Relaxed structures from a DFT study of interstitial H in amorphous In-Ga-Zn oxide (In:Ga:Zn = 5:1:3)

They can include metastable forms and reference structures, such as a clean host or a free molecule. Learned potentials proposed many of the starting structures, and made any amorphous part.

A periodic cell (Ga8HIn40O96Zn24, charge +1), relaxed in HSE06:
169
Lattice="13.0195 0 0 0 13.0195 0 0 0 13.0195" pbc="T T T"
In 12.862 6.342 0.147
O 10.804 10.47 0.111
O 5.448 0.526 0.203
In 1.07 1.064 0.213
O 0.55 8.468 0.218
In 2.748 8.962 0.369
O 9.485 2.343 0.5
O 12.08 0.532 0.619
O 11.104 7.241 0.586
In 8.971 7.302 0.582
In 11.531 2.816 0.689
In 7.863 3.741 0.737
O 6.987 7.964 0.682
In 3.746 12.485 0.846
O 3.922 5.261 0.861
Ga 6.286 9.638 0.941
O 2.488 10.91 0.938
In 2.042 4.214 0.973
O 5.871 3.165 1.136
In 5.17 6.983 1.17
O 0.512 2.81 1.278
In 11.81 9.101 1.418
Zn 9.058 0.647 1.492
Zn 9.358 10.778 1.572
O 7.38 10.925 1.746
O 2.348 0.76 1.841
O 4.752 9.016 1.78
O 0.623 5.762 2.012
Zn 5.725 1.234 2.055
O 9.662 8.932 2.071
Zn 12.084 12.688 2.378
O 11.014 3.781 2.465
O 2.184 8.58 2.527
Zn 1.617 10.615 2.625
O 12.705 10.819 2.581
O 10.111 12.366 2.559
O 7.553 0.705 2.724
In 4.707 4.142 2.655
O 8.87 6.271 2.706
O 2.722 3.53 2.823
O 7.932 3.908 2.787
O 4.802 12.553 2.836
O 5.599 5.979 2.877
Ga 1.707 1.929 3.269
Zn 0.911 7.395 3.284
Ga 9.62 4.521 3.403
O 12.079 8.312 3.424
In 12.571 4.727 3.482
In 6.549 11.659 3.549
O 0.18 0.756 3.552
O 5.429 2.385 3.6
Zn 7.255 5.84 3.708
In 10.086 7.654 3.689
In 3.874 9.09 3.693
In 7.525 2.263 4.081
O 10.87 5.683 4.334
O 2.659 10.817 4.256
Zn 3.419 12.565 4.304
O 0.655 3.255 4.386
Zn 9.612 12.217 4.41
O 5.599 10.065 4.462
In 12.371 10.188 4.584
O 2.832 1.326 4.801
O 0.863 6.179 4.822
O 9.162 3.366 4.905
O 4.125 4.436 5.012
In 2.116 4.538 5.077
O 7.788 12.301 5.117
O 4.246 7.636 5.161
Ga 12.815 0.596 5.299
O 10.456 10.648 5.277
O 10.903 0.576 5.527
In 4.619 2.421 5.501
O 9.195 7.85 5.542
O 0.814 9.148 5.545
O 6.93 5.596 5.605
O 0.101 11.861 5.817
Zn 4.966 5.969 5.927
O 6.68 2.412 5.965
Zn 10.34 2.349 6.06
Zn 10.759 5.749 6.258
Zn 0.522 7.455 6.343
In 5.289 9.031 6.278
In 1.866 10.628 6.523
O 11.446 3.919 6.644
O 3.269 12.247 6.641
O 0.462 1.611 6.714
In 7.809 3.979 6.705
Zn 7.95 6.923 6.795
Ga 7.354 12.047 6.898
In 10.24 8.852 6.963
In 10.955 12.005 6.984
O 1.506 4.353 7.107
O 11.687 7.218 7.169
In 2.351 0.92 7.266
Ga 0.006 3.328 7.297
O 6.286 10.598 7.284
O 3.852 2.318 7.402
O 9.17 5.409 7.409
O 3.573 9.624 7.384
O 6.348 7.723 7.505
O 9.223 2.512 7.66
O 11.589 10.122 7.655
O 6.349 0.273 7.803
O 4.375 5.476 7.843
O 8.975 11.892 7.81
Zn 4.519 11.371 7.906
O 1.309 7.622 8.164
Zn 7.659 1.62 8.342
O 8.88 8.422 8.491
H 2.295 3.381 8.617
In 2.165 5.731 8.589
O 11.992 12.727 8.593
O 6.831 3.505 8.651
In 10.341 4.05 8.69
Zn 7.032 9.316 8.7
O 1.466 10.65 8.755
In 4.753 3.566 8.85
O 12.267 3.093 9.004
In 12.331 7.182 9.207
O 1.754 0.652 9.3
In 5.364 6.796 9.264
In 2.843 8.861 9.267
In 12.403 10.821 9.374
O 2.622 3.678 9.481
Zn 5.703 0.24 9.665
O 0.368 5.527 9.692
O 5.084 8.848 9.661
Ga 8.674 11.812 9.689
In 12.559 1.205 9.818
O 4.368 11.798 9.82
O 10.487 6.097 9.871
O 7.374 6.365 9.853
Ga 8.982 7.255 9.925
O 7.888 0.494 10.044
O 3.268 6.829 9.969
O 7.311 10.68 10.059
O 4.771 1.855 10.294
O 12.118 8.893 10.408
O 10.255 11.21 10.447
In 2.256 11.78 10.446
O 9.35 3.615 10.476
In 7.345 4.444 10.533
O 5.164 4.857 10.671
In 2.656 1.902 10.755
Zn 5.483 10.348 10.798
Zn 0.241 4.135 10.996
O 10.929 1.068 11.13
O 2.377 9.73 11.197
O 0.061 11.572 11.261
O 0.612 2.192 11.385
Zn 10.34 9.486 11.386
In 8.969 1.642 11.456
Zn 10.184 5.07 11.614
O 9.152 8.065 11.563
Zn 0.455 9.612 11.686
In 3.515 5.722 11.778
O 7.209 2.843 11.873
O 2.59 0.121 12.053
In 11.132 12.293 12.137
In 5.179 2.479 12.319
O 1.472 5.346 12.278
O 3.186 3.049 12.435
O 11.829 4.496 12.405
O 4.013 7.597 12.576
O 8.552 5.376 12.689
O 5.66 10.791 12.66
O 8.758 12.81 12.753
Zn 6.949 12.231 12.914

A periodic cell (Ga8HIn40O96Zn24, charge -1), relaxed in r2SCAN:
169
Lattice="13.0195 0 0 0 13.0195 0 0 0 13.0195" pbc="T T T"
O 5.52 0.563 0.082
In 12.869 6.356 0.093
O 10.839 10.456 0.09
O 0.583 8.48 0.222
In 1.263 1.114 0.27
In 2.777 8.928 0.357
O 9.529 2.309 0.521
In 8.973 7.305 0.541
O 11.107 7.27 0.501
O 12.188 0.542 0.605
O 6.98 7.981 0.607
In 3.875 12.373 0.647
In 11.605 2.745 0.719
In 7.879 3.7 0.745
O 3.945 5.176 0.804
Ga 6.275 9.641 0.938
O 2.475 10.902 0.879
In 2.046 4.249 1.025
In 5.18 6.918 1.061
O 5.867 3.152 1.169
In 11.833 9.095 1.419
Zn 9.059 0.633 1.46
O 0.583 2.766 1.468
Zn 9.371 10.776 1.513
O 4.729 8.977 1.717
O 7.397 10.92 1.693
O 2.395 0.64 2.02
Zn 5.734 1.248 1.964
O 0.62 5.799 1.992
O 9.662 8.932 2.05
Zn 12.103 12.686 2.355
O 11.041 3.78 2.464
O 2.162 8.627 2.508
O 10.122 12.371 2.5
Zn 1.607 10.662 2.579
O 12.7 10.821 2.576
O 4.858 12.53 2.643
O 7.554 0.686 2.692
In 4.725 4.133 2.699
O 8.89 6.274 2.654
O 7.939 3.88 2.798
O 5.632 5.986 2.81
O 2.711 3.612 2.924
Ga 1.583 2.022 3.264
Zn 0.936 7.431 3.291
Ga 9.631 4.489 3.406
O 12.076 8.295 3.428
In 12.578 4.783 3.496
In 6.575 11.711 3.509
O 0.097 0.803 3.556
O 5.419 2.313 3.613
Zn 7.282 5.816 3.648
In 3.866 9.153 3.644
In 10.058 7.678 3.718
Zn 3.26 12.775 3.807
In 7.525 2.215 4.11
O 2.696 10.95 4.176
O 10.835 5.681 4.333
O 0.616 3.295 4.447
O 5.65 10.078 4.391
Zn 9.616 12.273 4.354
In 12.36 10.166 4.612
O 2.777 1.369 4.812
O 0.892 6.195 4.787
O 9.175 3.33 4.91
O 4.207 4.477 5.037
In 2.168 4.559 5.075
O 4.192 7.668 5.077
O 7.789 12.385 5.119
O 10.443 10.727 5.183
Ga 12.783 0.608 5.31
O 10.869 0.583 5.523
In 4.613 2.415 5.531
O 6.987 5.547 5.517
O 0.902 9.149 5.482
O 9.212 7.909 5.586
O 0.121 11.875 5.788
O 6.687 2.376 6.007
Zn 5.024 6.044 5.974
Zn 10.331 2.334 6.102
In 5.267 9.065 6.215
Zn 10.753 5.7 6.253
Zn 0.584 7.462 6.334
In 1.916 10.702 6.436
O 0.404 1.615 6.737
O 11.425 3.889 6.686
In 7.789 3.989 6.729
Zn 7.907 6.95 6.736
O 3.264 12.283 6.764
In 10.913 11.967 6.945
Ga 7.356 12.058 6.895
O 1.478 4.404 7.085
O 11.774 7.121 7.057
In 2.328 0.981 7.241
O 6.1 7.466 7.223
In 10.253 8.686 7.193
Ga 0.022 3.347 7.322
O 6.306 10.578 7.273
O 3.84 2.348 7.431
O 9.156 5.436 7.41
O 3.584 9.643 7.367
O 11.644 10.098 7.537
O 9.192 2.509 7.686
O 6.314 0.237 7.826
O 8.956 11.838 7.834
O 4.368 5.403 7.883
Zn 4.545 11.41 7.917
O 1.305 7.58 8.173
Zn 7.585 1.644 8.336
O 8.494 8.311 8.363
O 11.961 12.707 8.56
O 6.781 3.504 8.682
In 10.338 4.049 8.721
In 2.138 5.623 8.669
O 1.458 10.657 8.717
Zn 6.988 9.46 8.8
In 4.661 3.562 8.946
O 12.307 3.108 9.051
In 5.377 6.849 9.139
H 10.652 8.234 9.099
In 12.255 7.225 9.209
In 2.766 8.861 9.202
O 1.724 0.714 9.303
In 12.398 10.79 9.338
O 5.216 8.899 9.596
Zn 5.729 0.237 9.737
Ga 8.697 11.83 9.727
In 12.579 1.173 9.813
O 0.3 5.598 9.78
O 4.387 11.799 9.835
O 10.381 5.959 9.914
O 7.298 6.336 9.879
O 3.346 6.881 9.91
Ga 8.945 7.234 9.867
O 7.883 0.509 10.028
O 2.761 3.994 9.96
O 7.275 10.797 10.193
O 4.72 1.818 10.314
O 10.285 11.16 10.422
In 2.263 11.826 10.375
O 9.347 3.536 10.502
O 12.29 8.961 10.533
In 7.356 4.408 10.585
In 2.601 2.019 10.746
Zn 5.39 10.351 10.839
Zn 0.232 4.112 10.978
O 5.238 4.579 11.027
O 10.933 1.029 11.106
O 2.474 9.766 11.165
O 0.103 11.645 11.212
O 0.565 2.189 11.449
Zn 10.458 9.403 11.361
In 8.982 1.614 11.464
O 9.139 8.078 11.5
Zn 10.189 4.992 11.648
In 3.466 5.623 11.647
Zn 0.568 9.731 11.751
O 7.239 2.766 11.928
O 2.635 0.092 12.017
In 11.2 12.277 12.129
In 5.13 2.62 12.296
O 1.459 5.305 12.297
O 11.839 4.444 12.45
O 3.974 7.521 12.506
O 3.04 2.721 12.741
O 8.537 5.355 12.68
O 5.551 10.835 12.702
O 8.792 12.755 12.727
Zn 6.963 12.243 12.821

A periodic cell (Ga8HIn40O96Zn24, charge -1), relaxed in HSE06:
169
Lattice="13.0195 0 0 0 13.0195 0 0 0 13.0195" pbc="T T T"
O 5.488 0.561 0.098
In 12.87 6.354 0.114
O 10.839 10.463 0.094
O 0.585 8.482 0.232
In 1.239 1.125 0.256
In 2.779 8.923 0.364
O 9.536 2.32 0.517
In 8.986 7.301 0.548
O 11.119 7.278 0.506
O 12.183 0.548 0.6
O 6.993 7.967 0.628
In 11.598 2.762 0.729
In 7.88 3.698 0.729
In 3.834 12.421 0.681
O 3.943 5.181 0.79
Ga 6.289 9.631 0.946
O 2.521 10.887 0.887
In 2.049 4.238 1.007
O 5.875 3.154 1.148
In 5.184 6.922 1.063
O 0.576 2.772 1.437
In 11.83 9.102 1.416
Zn 9.057 0.641 1.467
Zn 9.376 10.778 1.537
O 4.75 8.961 1.73
O 7.397 10.905 1.732
O 2.38 0.629 1.99
Zn 5.743 1.253 1.972
O 0.617 5.792 1.995
O 9.677 8.928 2.056
Zn 12.111 12.698 2.357
O 11.051 3.788 2.47
O 2.179 8.617 2.508
O 10.126 12.383 2.506
Zn 1.614 10.646 2.569
O 12.71 10.826 2.575
O 7.559 0.714 2.712
In 4.713 4.133 2.659
O 8.902 6.289 2.69
O 4.864 12.543 2.664
O 7.954 3.903 2.771
O 5.622 5.968 2.793
O 2.719 3.594 2.883
Ga 1.611 2.017 3.267
Zn 0.932 7.429 3.281
Ga 9.641 4.511 3.398
O 12.081 8.315 3.419
In 12.587 4.78 3.494
In 6.563 11.7 3.52
O 0.115 0.812 3.568
O 5.417 2.356 3.597
Zn 7.269 5.818 3.639
In 3.873 9.151 3.64
In 10.077 7.686 3.726
Zn 3.269 12.752 3.835
In 7.512 2.268 4.082
O 2.696 10.931 4.173
O 10.861 5.687 4.328
O 0.642 3.311 4.428
O 5.632 10.082 4.403
Zn 9.617 12.284 4.362
In 12.368 10.186 4.602
O 2.802 1.371 4.788
O 0.901 6.204 4.788
O 9.168 3.348 4.89
O 4.168 4.484 5.038
In 2.15 4.572 5.102
O 4.194 7.68 5.076
O 7.783 12.341 5.112
O 10.475 10.756 5.179
Ga 12.794 0.609 5.321
O 10.886 0.594 5.542
In 4.604 2.44 5.509
O 6.98 5.551 5.518
O 0.872 9.17 5.515
O 9.252 7.914 5.597
O 0.128 11.879 5.792
O 6.673 2.404 5.968
Zn 5.019 6.046 5.965
Zn 10.319 2.35 6.084
In 5.248 9.068 6.218
Zn 10.76 5.692 6.25
Zn 0.588 7.466 6.345
In 1.898 10.702 6.46
O 0.441 1.629 6.726
O 11.428 3.883 6.688
In 7.776 3.989 6.721
Zn 7.913 6.952 6.721
O 3.236 12.279 6.775
Ga 7.352 12.049 6.891
In 10.911 11.969 6.949
O 1.46 4.421 7.101
O 11.784 7.104 7.078
O 6.109 7.489 7.222
In 10.27 8.651 7.228
In 2.339 0.982 7.27
Ga 0.019 3.344 7.334
O 6.29 10.581 7.264
O 3.842 2.35 7.409
O 9.15 5.42 7.394
O 3.569 9.636 7.373
O 11.599 10.108 7.568
O 9.178 2.524 7.668
O 6.329 0.245 7.816
O 8.956 11.862 7.825
O 4.38 5.407 7.891
Zn 4.526 11.391 7.917
O 1.318 7.569 8.19
Zn 7.6 1.64 8.347
O 8.505 8.286 8.378
O 11.968 12.706 8.56
O 6.761 3.496 8.668
In 10.32 4.041 8.713
In 2.135 5.619 8.689
O 1.455 10.655 8.729
Zn 6.988 9.445 8.774
In 4.646 3.559 8.935
O 12.279 3.093 9.042
In 5.382 6.85 9.125
H 10.666 8.213 9.118
In 12.262 7.212 9.218
In 2.768 8.851 9.209
O 1.725 0.711 9.313
In 12.4 10.794 9.338
O 5.215 8.886 9.591
Zn 5.707 0.241 9.706
Ga 8.699 11.836 9.717
In 12.567 1.175 9.813
O 0.299 5.594 9.785
O 4.378 11.793 9.833
O 2.759 3.979 9.944
O 10.366 5.936 9.903
O 7.282 6.313 9.892
O 3.358 6.869 9.914
Ga 8.932 7.207 9.881
O 7.896 0.511 10.029
O 7.282 10.792 10.149
O 4.711 1.819 10.31
O 10.276 11.168 10.43
In 2.259 11.819 10.386
O 9.327 3.524 10.49
O 12.288 8.959 10.517
In 7.334 4.377 10.557
In 2.599 2.016 10.746
Zn 5.418 10.352 10.827
Zn 0.232 4.119 10.996
O 5.227 4.56 11.03
O 10.926 1.007 11.102
O 2.466 9.757 11.154
O 0.096 11.63 11.211
O 0.565 2.189 11.43
Zn 10.451 9.407 11.352
In 8.984 1.605 11.471
O 9.15 8.06 11.505
Zn 10.178 4.975 11.64
In 3.476 5.629 11.653
Zn 0.567 9.707 11.737
O 7.241 2.765 11.922
O 2.606 0.089 12.022
In 11.212 12.27 12.126
In 5.13 2.618 12.287
O 1.464 5.321 12.306
O 11.835 4.451 12.457
O 3.966 7.519 12.527
O 3.045 2.721 12.722
O 8.562 5.355 12.712
O 5.598 10.809 12.695
O 8.764 12.776 12.741
Zn 6.943 12.247 12.844

A periodic cell (Ga8HIn40O96Zn24, charge -1), relaxed in r2SCAN:
169
Lattice="13.0195 0 0 0 13.0195 0 0 0 13.0195" pbc="T T T"
O 5.486 0.566 0.085
O 10.802 10.467 0.114
In 12.844 6.334 0.175
O 0.526 8.463 0.205
In 1.259 1.141 0.273
In 2.734 8.907 0.311
O 12.182 0.535 0.615
O 9.52 2.313 0.561
O 11.079 7.229 0.611
In 8.938 7.296 0.591
O 6.944 7.971 0.6
In 3.83 12.382 0.648
In 11.58 2.754 0.743
O 3.934 5.173 0.727
In 7.867 3.702 0.757
Ga 6.243 9.636 0.92
O 2.478 10.865 0.872
In 2.04 4.242 0.975
In 5.142 6.899 0.992
O 5.862 3.155 1.158
O 0.541 2.793 1.413
In 11.798 9.104 1.417
Zn 9.068 0.632 1.51
Zn 9.335 10.795 1.526
O 4.69 8.952 1.675
O 7.363 10.918 1.689
O 2.34 0.552 2.015
Zn 5.709 1.251 1.957
O 0.641 5.789 2.044
O 9.626 8.949 2.062
Zn 12.12 12.704 2.363
O 11.051 3.766 2.521
O 2.147 8.589 2.526
O 8.867 6.256 2.63
Zn 1.612 10.634 2.568
O 12.7 10.831 2.574
O 10.127 12.353 2.555
O 4.836 12.52 2.633
O 7.535 0.684 2.699
O 2.78 3.415 2.709
In 4.695 4.124 2.677
O 7.924 3.882 2.807
O 5.6 5.98 2.762
Ga 1.639 2.042 3.314
Ga 9.619 4.464 3.437
Zn 0.903 7.431 3.351
O 12.048 8.317 3.427
O 0.065 0.897 3.549
In 6.562 11.733 3.501
O 5.41 2.295 3.599
In 12.591 4.763 3.553
Zn 7.246 5.807 3.605
In 3.884 9.122 3.624
In 10.051 7.641 3.668
Zn 3.243 12.731 3.794
In 7.493 2.218 4.125
O 2.684 10.906 4.187
O 10.798 5.683 4.358
O 5.644 10.089 4.36
Zn 9.594 12.232 4.399
O 0.784 3.391 4.476
In 12.34 10.166 4.583
O 2.763 1.311 4.818
O 9.134 3.325 4.921
O 4.098 4.438 4.923
O 0.685 6.242 4.878
O 4.36 7.651 5.064
O 7.771 12.404 5.122
Ga 12.738 0.581 5.275
O 10.402 10.641 5.267
In 2.107 4.767 5.412
O 10.821 0.557 5.52
In 4.552 2.421 5.491
O 6.947 5.575 5.491
O 9.133 7.907 5.503
O 0.854 9.152 5.513
O 0.052 11.847 5.754
Zn 4.973 5.948 5.852
O 6.617 2.425 5.994
Zn 10.275 2.327 6.093
In 5.32 9.094 6.201
Zn 10.731 5.73 6.28
Zn 0.505 7.526 6.439
In 1.893 10.707 6.438
Zn 7.915 6.887 6.638
O 0.324 1.516 6.731
O 11.394 3.905 6.655
H 2.673 6.138 6.729
In 7.66 3.996 6.812
O 3.202 12.296 6.81
Ga 7.329 12.123 6.903
In 10.185 8.855 6.968
In 10.922 11.989 6.981
In 2.301 1.041 7.243
O 11.618 7.215 7.175
O 1.475 4.037 7.287
O 3.564 9.604 7.31
O 6.257 10.669 7.263
O 3.871 2.352 7.43
Ga 12.917 3.212 7.364
O 9.1 5.429 7.407
O 6.485 7.872 7.429
O 11.616 10.093 7.602
O 9.177 2.513 7.684
O 5.011 5.342 7.767
O 8.944 11.857 7.822
O 6.344 0.317 7.855
Zn 4.479 11.367 7.925
O 1.147 7.663 8.308
Zn 7.661 1.623 8.457
In 2.02 5.612 8.585
O 8.934 8.546 8.611
O 11.94 12.703 8.605
In 10.28 4.06 8.712
Zn 7.072 9.409 8.671
O 1.449 10.661 8.722
O 6.86 3.432 8.796
In 4.728 3.581 8.929
O 12.144 3.033 9.053
In 5.453 6.903 9.086
In 12.237 7.197 9.248
In 2.8 8.84 9.201
O 1.691 0.725 9.305
In 12.387 10.789 9.356
O 5.093 8.914 9.591
Zn 5.639 0.26 9.685
O 0.224 5.485 9.7
O 3.381 6.782 9.719
Ga 8.672 11.804 9.715
O 4.357 11.787 9.838
In 12.554 1.165 9.857
O 2.83 4.051 9.92
O 10.415 6.102 9.91
O 7.334 6.381 9.898
Ga 8.931 7.287 9.959
O 7.89 0.463 10.094
O 7.301 10.682 10.116
O 4.703 1.836 10.307
In 2.231 11.802 10.395
O 9.366 3.603 10.531
O 12.056 8.91 10.457
O 10.26 11.211 10.456
In 7.364 4.449 10.645
In 2.588 2.052 10.7
Zn 5.449 10.354 10.797
Zn 0.198 4.122 11.021
O 5.267 4.58 11.047
O 10.928 1.055 11.168
O 2.358 9.7 11.153
O 0.059 11.569 11.239
O 0.558 2.217 11.432
Zn 10.3 9.5 11.39
In 8.978 1.617 11.499
In 3.447 5.61 11.556
O 9.116 8.086 11.604
Zn 10.192 5.052 11.653
Zn 0.45 9.62 11.679
O 7.25 2.755 11.941
O 2.595 0.084 12.007
In 11.183 12.289 12.168
In 5.122 2.631 12.288
O 1.424 5.336 12.266
O 3.926 7.514 12.424
O 11.81 4.472 12.475
O 3.022 2.713 12.685
O 8.51 5.357 12.668
O 5.567 10.834 12.668
O 8.789 12.752 12.786
Zn 6.946 12.265 12.871

A periodic cell (Ga8HIn40O96Zn24, charge -1), relaxed in HSE06:
169
Lattice="13.0195 0 0 0 13.0195 0 0 0 13.0195" pbc="T T T"
O 5.456 0.552 0.124
O 10.81 10.47 0.114
In 12.852 6.317 0.193
O 0.54 8.457 0.21
In 1.238 1.132 0.277
In 2.736 8.9 0.318
O 12.181 0.531 0.615
O 9.532 2.322 0.587
In 8.954 7.286 0.571
O 11.098 7.252 0.557
O 6.955 7.946 0.608
In 11.59 2.769 0.702
O 3.937 5.172 0.727
In 3.793 12.427 0.699
In 7.871 3.685 0.774
Ga 6.269 9.62 0.92
O 2.527 10.85 0.875
In 2.055 4.221 0.966
In 5.138 6.901 0.996
O 5.866 3.151 1.168
O 0.541 2.792 1.371
In 11.806 9.106 1.404
Zn 9.06 0.642 1.551
Zn 9.349 10.799 1.559
O 4.713 8.94 1.672
O 7.367 10.898 1.726
O 2.311 0.522 2.012
Zn 5.721 1.257 1.997
O 0.676 5.803 2.045
O 9.662 8.95 2.052
O 11.123 3.956 2.349
Zn 12.12 12.725 2.379
O 2.168 8.604 2.518
O 8.906 6.289 2.574
Zn 1.615 10.646 2.555
O 12.705 10.839 2.579
O 10.13 12.358 2.584
O 7.523 0.708 2.738
O 2.808 3.357 2.663
In 4.693 4.127 2.664
O 4.835 12.537 2.671
O 7.91 3.966 2.809
O 5.57 5.987 2.766
Ga 1.652 2.039 3.336
Zn 0.927 7.442 3.34
Ga 9.675 4.416 3.358
O 12.068 8.32 3.408
In 12.611 4.798 3.544
Zn 7.272 5.838 3.522
In 6.567 11.744 3.509
O 0.068 0.913 3.584
O 5.432 2.336 3.627
In 10.088 7.622 3.635
In 3.894 9.157 3.599
Zn 3.252 12.726 3.843
In 7.505 2.29 4.144
O 2.678 10.903 4.187
O 0.808 3.433 4.443
O 10.782 5.644 4.357
O 5.633 10.109 4.364
Zn 9.613 12.258 4.44
O 9.404 2.981 4.546
In 12.341 10.185 4.574
O 2.789 1.332 4.824
O 4.062 4.457 4.902
O 0.724 6.266 4.887
O 4.31 7.703 5.057
O 7.771 12.371 5.133
Ga 12.726 0.582 5.307
O 10.429 10.641 5.291
In 2.098 4.78 5.441
O 6.944 5.644 5.412
In 4.556 2.467 5.496
O 9.209 7.913 5.475
O 0.817 9.178 5.548
O 10.834 0.529 5.594
Zn 4.981 5.991 5.724
O 0.068 11.852 5.762
O 6.623 2.59 5.998
Zn 10.19 2.331 6.111
In 5.279 9.127 6.193
Zn 10.655 5.725 6.283
Zn 0.486 7.539 6.446
Zn 7.912 6.948 6.536
In 1.869 10.717 6.46
O 0.346 1.556 6.728
O 11.324 3.914 6.692
H 2.843 6.05 6.82
O 3.171 12.309 6.819
Ga 7.324 12.115 6.908
In 10.208 8.848 6.97
In 10.917 11.977 7.017
In 7.294 4.212 7.054
O 11.605 7.194 7.187
In 2.302 1.053 7.266
O 1.362 4.13 7.278
O 3.544 9.62 7.318
O 6.233 10.678 7.256
O 3.833 2.411 7.421
Ga 12.856 3.222 7.374
O 8.993 5.422 7.387
O 6.459 7.883 7.375
O 11.59 10.097 7.649
O 9.101 2.555 7.66
O 5.328 5.222 7.705
O 6.338 0.326 7.839
O 8.935 11.866 7.831
Zn 4.458 11.379 7.928
O 1.164 7.642 8.315
Zn 7.673 1.606 8.451
In 1.988 5.606 8.617
O 8.911 8.505 8.564
Zn 7.071 9.409 8.632
O 11.952 12.7 8.625
In 10.194 4.04 8.687
O 1.45 10.659 8.738
O 6.817 3.343 8.954
In 4.706 3.553 8.988
In 5.493 6.886 9.027
O 12.095 3.037 9.059
In 12.225 7.181 9.244
In 2.824 8.815 9.195
O 1.689 0.725 9.313
In 12.402 10.792 9.371
O 5.091 8.879 9.573
Zn 5.644 0.255 9.684
O 3.457 6.72 9.666
Ga 8.673 11.797 9.722
O 0.237 5.519 9.756
O 4.356 11.776 9.843
In 12.53 1.182 9.858
O 2.824 4.029 9.91
O 10.397 6.081 9.869
O 7.326 6.345 9.897
Ga 8.92 7.265 9.93
O 7.893 0.449 10.103
O 7.306 10.665 10.079
O 4.675 1.805 10.334
O 12.06 8.892 10.438
In 2.236 11.784 10.408
O 9.341 3.588 10.534
O 10.252 11.207 10.472
In 2.575 2.027 10.719
In 7.349 4.443 10.727
Zn 5.471 10.33 10.78
Zn 0.197 4.121 11.034
O 5.246 4.548 11.083
O 2.365 9.671 11.131
O 10.916 1.036 11.181
O 0.061 11.533 11.252
O 0.55 2.21 11.421
Zn 10.31 9.486 11.395
In 8.968 1.597 11.521
Zn 10.188 5.039 11.624
In 3.458 5.609 11.566
O 9.122 8.061 11.575
Zn 0.46 9.576 11.658
O 2.561 0.068 12.021
O 7.248 2.728 11.983
In 11.197 12.277 12.169
In 5.118 2.601 12.311
O 1.443 5.333 12.281
O 11.813 4.486 12.446
O 3.91 7.501 12.436
O 5.632 10.796 12.649
O 3.026 2.696 12.677
O 8.497 5.332 12.659
O 8.768 12.775 12.819
Zn 6.933 12.26 12.908
